Relaxed surfaces of NSrF2KCa (R3m)

Miller indices refer to the conventional cell with roughly a = 3.7 Å, c = 28.5 Å. A slab's termination, or an adsorbate's site, needn't be the most stable one. Unless it was free, the lattice is the bulk crystal's, which may come from another functional.

A (0001) slab (4 Ca, 8 F, 4 K, 4 N and 4 Sr atoms), relaxed in r2SCAN with the first 14 atoms held:
24
Lattice="3.7481 0 0 0 6.4919 0 0 0 34.3529" pbc="T T F"
N 0 2.164 12.439
N 1.874 5.41 12.439
Sr 0 0 13.892
Sr 1.874 3.246 13.892
F 1.874 1.082 15.425
F 0 4.328 15.425
K 0 2.164 17.176
K 1.874 5.41 17.176
F 0 0 18.485
F 1.874 3.246 18.485
Ca 0 0 20.725
Ca 1.874 3.246 20.725
N 1.874 1.082 21.836
N 0 4.328 21.836
K 0 2.017 8.35
F 1.874 2.999 9.642
F 0 0.07 9.874
Ca 1.874 1.039 11.224
Ca 0 4.397 11.207
Sr 0 2.185 23.261
Sr 1.874 5.377 23.322
F 1.874 3.131 24.736
F 0 0.174 24.918
K 1.874 1.191 26.327

A (11-20) slab (6 Ca, 12 F, 6 K, 6 N and 6 Sr atoms), relaxed in r2SCAN:
36
Lattice="6.4919 0 0 2.164 9.3965 0 0 0 24.9303" pbc="T T F"
K 6.785 4.841 7.618
F 4.572 6.129 7.64
Sr 4.366 1.399 7.877
Ca 3.974 8.249 7.893
F 2.343 3.024 8.056
N 8.524 9.383 8.125
F 5.389 2.995 9.523
K 3.421 4.816 9.52
N 5.287 9.388 9.518
Sr 1.044 1.554 9.603
F 7.659 6.004 9.621
Ca 7.432 8.247 9.749
Sr 4.266 1.496 11.537
K 6.542 4.777 11.539
F 4.37 6.106 11.506
Ca 4.205 8.343 11.491
N 6.385 0.034 11.637
F 2.14 3.01 11.616
N 3.139 0.034 13.294
F 5.386 3.01 13.315
Sr 1.02 1.496 13.393
K 3.297 4.777 13.391
F 7.616 6.106 13.424
Ca 7.451 8.343 13.439
Ca 4.186 8.247 15.181
Sr 4.29 1.554 15.327
F 4.413 6.004 15.31
F 2.143 2.995 15.408
K 6.667 4.816 15.41
N 8.533 9.388 15.412
N 5.278 9.383 16.805
F 5.589 3.024 16.874
Ca 7.22 8.249 17.037
Sr 1.12 1.399 17.054
K 3.539 4.841 17.312
F 7.818 6.129 17.291

A (0001) slab (2 Ca, 4 F, 2 K, 2 N and 2 Sr atoms), relaxed in r2SCAN with the first 5 atoms held:
12
Lattice="3.7481 0 0 -1.8741 3.246 0 0 0 32.601" pbc="T T F"
N 0 2.164 12.439
Sr 0 0 13.892
F 1.874 1.082 15.425
K 0 2.164 17.176
F 0 0 18.485
K 0 0 7.809
F 1.874 1.082 9.071
Ca 1.874 1.082 11.342
Ca 0 0 20.741
N 1.874 1.082 21.748
Sr 0 2.164 23.469
F 0 0 24.477

A (01-15) slab (5 Ca, 10 F, 5 K, 5 N and 5 Sr atoms), relaxed in r2SCAN with the first 8 atoms held:
30
Lattice="3.7481 0 0 1.8741 10.8426 0 0 0 27.93" pbc="T T F"
Ca 3.748 2.885 11.711
F 3.748 10.167 13.406
K 1.874 8.493 13.691
F 3.748 6.435 13.755
Sr 1.874 4.567 13.928
N 3.748 2.768 14.141
Ca 1.874 1.265 14.524
F 1.874 8.547 16.219
K 3.748 0.865 8.035
F 1.874 2.502 8.006
F 3.748 9.526 8.248
Sr 1.874 7.743 8.355
N 3.748 6.078 8.729
Ca 1.874 4.522 8.873
F 3.748 0.936 10.627
K 3.748 10.111 10.838
F 1.874 8.066 10.95
Sr 3.748 6.201 11.162
N 1.874 4.376 11.414
K 3.748 6.873 16.575
Sr 3.748 2.983 16.715
F 1.874 4.844 16.737
N 1.874 1.174 16.984
Ca 1.874 10.514 17.244
F 3.748 6.865 19.279
F 3.748 3.144 19.366
K 1.874 5.132 19.425
Sr 1.874 1.307 19.5
N 1.874 10.267 19.593
Ca 3.748 8.969 20.036

A (01-18) slab (5 Ca, 10 F, 5 K, 5 N and 5 Sr atoms), relaxed in r2SCAN with the first 12 atoms held:
30
Lattice="3.7481 0 0 0 12.7757 0 0 0 27.1058" pbc="T T F"
N 1.874 6.198 11.733
Ca 0 4.648 11.776
Sr 0 8 11.921
F 1.874 9.86 12.164
F 1.874 0.801 12.645
K 0 11.881 12.555
N 0 3.999 14.12
Ca 1.874 2.448 14.163
Sr 1.874 5.8 14.309
F 0 7.66 14.551
K 1.874 9.682 14.942
F 0 11.377 15.033
K 0 3.975 7.794
F 1.874 5.427 7.772
Ca 1.874 7.043 9.329
N 0 8.558 9.538
Sr 1.874 10.225 9.595
F 0 12.087 9.856
F 0 3.013 10.083
K 1.874 1.259 10.226
Ca 0 0.306 16.471
N 1.874 1.819 16.484
Sr 0 3.638 16.753
F 1.874 5.54 16.845
K 0 7.35 17.338
F 1.874 9.045 17.596
N 0 12.268 18.675
Ca 1.874 10.948 18.774
Sr 1.874 1.419 19.047
F 0 2.977 19.159

A (0 1 -1 11) slab (6 Ca, 12 F, 6 K, 6 N and 6 Sr atoms), relaxed in r2SCAN with the first 12 atoms held:
36
Lattice="3.7481 0 0 1.8741 15.1641 0 0 0 26.9237" pbc="T T F"
K 1.874 13.021 11.803
Ca 3.748 3.452 11.906
N 1.874 4.99 12.108
F 3.748 14.681 12.159
Sr 3.748 6.74 12.578
F 1.874 8.538 13.11
K 3.748 10.473 13.814
Ca 1.874 0.905 13.917
N 3.748 2.442 14.119
F 1.874 12.133 14.17
Sr 1.874 4.192 14.589
F 3.748 5.991 15.121
K 3.748 3.453 7.78
F 1.874 4.986 7.965
Ca 3.748 8.675 7.993
N 1.874 10.105 8.3
Sr 3.748 11.826 8.571
F 1.874 13.534 9.151
K 1.874 0.365 9.818
F 3.748 2.156 9.944
Ca 1.874 6.099 9.909
N 3.748 7.6 10.1
Sr 1.874 9.35 10.677
F 3.748 11.162 11.041
Ca 1.874 13.555 15.878
K 1.874 7.847 16.019
N 3.748 15.054 16.094
F 3.748 9.615 16.202
Sr 3.748 1.676 16.685
F 1.874 3.415 17.007
Ca 3.748 11.075 17.852
N 1.874 12.429 17.941
K 3.748 5.197 18.103
F 1.874 6.728 18.169
Sr 3.748 14.252 18.603
F 3.748 0.615 18.923
